Relaxed surfaces of LaFeGe3 (I4mm)

Miller indices refer to the conventional cell with roughly a = 4.4 Å, c = 10.0 Å. A slab's termination, or an adsorbate's site, needn't be the most stable one. Unless it was free, the lattice is the bulk crystal's, which may come from another functional.

A (001) slab (3 Fe, 9 Ge and 3 La atoms, net moment 3.2 μB), relaxed in r2SCAN with the first 5 atoms held:
15
Lattice="4.4046 0 0 0 4.4046 0 0 0 28.7522" pbc="T T F"
Ge 2.202 0 12.776
Ge 0 2.202 12.776
Fe 2.202 2.202 13.663
La 0 0 15.349
Ge 2.202 2.202 15.976
Ge 2.202 0 7.986
Ge 0 2.202 7.986
Fe 0 0 8.568
La 2.202 2.202 10.48
Ge 0 0 10.932
Ge 2.202 0 17.745
Ge 0 2.202 17.745
Fe 0 0 18.648
La 2.202 2.202 20.326
Ge 0 0 20.939

A (100) slab (5 Fe, 15 Ge and 5 La atoms, net moment 8.7 μB), relaxed in r2SCAN:
25
Lattice="4.4046 0 0 0 9.9126 0 0 0 24.4493" pbc="T T F"
Ge 2.202 7.378 7.74
Ge 2.202 2.294 7.827
Ge 0 5.924 7.776
Fe 0 3.473 7.892
La 0 9.754 7.983
Ge 2.202 0.659 9.987
Ge 0 2.388 10.031
La 2.202 4.949 10.013
Fe 2.202 8.245 10.039
Ge 0 7.34 10.099
La 0 0.03 12.225
Ge 2.202 2.399 12.225
Fe 0 3.253 12.225
Ge 0 5.558 12.225
Ge 2.202 7.336 12.225
Ge 0 7.34 14.35
Ge 0 2.388 14.418
La 2.202 4.949 14.436
Fe 2.202 8.245 14.41
Ge 2.202 0.659 14.463
La 0 9.754 16.467
Ge 2.202 2.294 16.622
Fe 0 3.473 16.557
Ge 0 5.924 16.673
Ge 2.202 7.378 16.709

A (112) slab (4 Fe, 12 Ge and 4 La atoms, net moment 7 μB), relaxed in r2SCAN with the first 10 atoms held:
20
Lattice="5.8537 0 0 0 6.2291 0 0 0 24.7819" pbc="T T F"
Fe 1.138 3.115 10.457
Ge 5.412 1.557 11.304
Ge 5.412 4.672 11.304
La 2.565 0 11.354
Ge 3.096 3.115 11.688
Fe 5.334 0 13.094
Ge 3.755 1.557 13.941
Ge 3.755 4.672 13.941
La 0.908 3.115 13.991
Ge 1.439 0 14.325
Fe 2.803 0 7.903
Ge 1.186 1.546 8.708
Ge 1.186 4.683 8.708
Ge 4.945 0 8.806
La 4.13 3.115 8.83
Fe 3.785 3.115 15.782
La 5.148 0 16.505
Ge 2.078 1.621 16.59
Ge 2.078 4.609 16.59
Ge 5.803 3.115 16.986

A (101) slab (6 Fe, 18 Ge and 6 La atoms, net moment 9.1 μB), relaxed in r2SCAN with the first 12 atoms held:
30
Lattice="5.8537 0 0 -2.5394 8.162 0 0 0 27.7155" pbc="T T F"
La 4.222 0.662 11.845
La 0.026 4.743 11.845
Ge 1.216 1.883 12.813
Ge 2.873 5.964 12.813
Fe 2.795 3.619 13.173
Fe -1.402 7.7 13.173
Ge 4.753 2.824 14.112
Ge 0.557 6.905 14.112
Ge 5.412 0.179 14.826
Ge 1.216 4.26 14.826
La 2.565 1.335 15.87
La -1.631 5.416 15.87
La 5.818 0.035 8.08
Ge 2.876 1.184 8.684
Ge -1.323 5.34 8.798
Fe 4.425 2.957 9.162
Fe 0.265 7.049 9.258
Ge 0.706 2.307 9.889
Ge 2.25 6.018 9.91
Ge 2.806 3.59 10.818
Ge -1.367 7.688 10.838
Ge 1.197 6.656 16.76
Ge -0.422 2.544 16.941
Fe 5.359 0.179 17.223
Fe 1.165 4.311 17.276
Ge 3.133 3.388 18.239
Ge -1.003 7.625 18.193
Ge 3.717 0.867 18.883
Ge -0.534 4.986 18.917
La 2.46 6.137 19.49

A (213) slab (7 Fe, 21 Ge and 7 La atoms, net moment 11.9 μB), relaxed in r2SCAN with the first 12 atoms held:
35
Lattice="5.8537 0 0 1.6571 9.7087 0 0 0 27.0297" pbc="T T F"
Ge 5.412 0.075 11.596
Ge 3.096 1.47 12.388
Ge 5.412 3.073 12.442
La 2.565 4.558 12.913
Fe 6.991 7.799 12.896
Ge 5.412 6.07 13.288
Ge 3.096 7.465 14.08
Ge 5.412 9.068 14.134
La 0.908 0.844 14.605
Fe 5.334 4.085 14.588
Ge 3.755 2.357 14.98
Ge 1.439 3.751 15.772
Ge 2.926 7.29 8.048
La 5.881 6.158 8.061
Fe 4.54 9.084 8.053
Ge 6.883 9.085 8.393
Ge 1.307 0.86 9.08
La 4.173 2.204 9.633
Fe 2.797 5.508 9.586
Ge 1.241 3.755 9.833
Ge 4.776 5.109 10.705
Ge 1.196 6.758 10.802
Fe 1.132 1.817 11.211
La 4.22 8.266 11.22
Ge 3.761 5.361 15.782
La 6.747 6.862 16.126
Fe 3.73 0.389 16.333
Ge 3.781 8.35 16.708
Ge 2.05 1.635 17.518
Ge 7.32 9.645 17.62
La 5.134 3.174 17.859
Fe 3.836 6.293 17.994
Ge 2.101 4.617 18.278
Ge 5.956 6.064 19.043
Ge 2.098 7.592 19.136

A (111) slab (7 Fe, 21 Ge and 7 La atoms, net moment 12 μB), relaxed in r2SCAN with the first 12 atoms held:
35
Lattice="6.2291 0 0 -3.1145 10.3904 0 0 0 25.7739" pbc="T T F"
La 0 3.824 11.297
Ge 3.115 4.422 11.485
Ge 1.557 0.903 12.011
Ge 4.672 0.903 12.011
Fe 0 6.944 12.277
La 3.115 8.552 12.782
Ge 0 9.15 12.97
Ge -1.557 5.631 13.497
Ge 1.557 5.631 13.497
Fe 0 1.282 13.763
La 3.115 2.89 14.268
Ge 0 3.488 14.456
Fe 0 3.427 7.98
Ge 0 5.705 8.419
La 3.115 4.682 8.557
Ge 1.529 1.89 9.006
Ge 4.7 1.89 9.006
Fe 3.115 7.978 9.518
Ge 3.115 10.29 9.713
La 0 9.508 9.891
Ge -1.441 6.577 10.439
Ge 1.441 6.577 10.439
Fe 3.115 2.215 10.76
Ge 1.578 0.02 14.976
Ge 4.651 0.02 14.976
Fe 3.115 5.996 15.228
La 0 7.601 15.737
Ge 3.115 8.085 16.108
Ge 1.637 4.687 16.478
Ge 4.592 4.687 16.478
Fe 3.115 0.543 16.762
La 0 2.125 17.151
Ge 3.115 2.776 17.471
Ge -1.825 9.611 17.641
Ge 1.825 9.611 17.641
